Relaxed crystal structures

Bi2MgSnO6 (P21/c), relaxed in r2SCAN:
{"group": "P2_1/c", "cell": {"a": 5.509, "b": 5.831, "c": 9.65, "beta": 124.54}, "sites": [["Bi", "4e", 0.2411, 0.0446, 0.75], ["Mg", "2a", 0, 0, 0], ["Sn", "2d", 0.5, 0, 0.5], ["O", "4e", 0.1373, 0.1877, 0.4505], ["O", "4e", 0.2681, 0.6962, 0.4483], ["O", "4e", 0.3621, 0.0342, 0.2512]]}
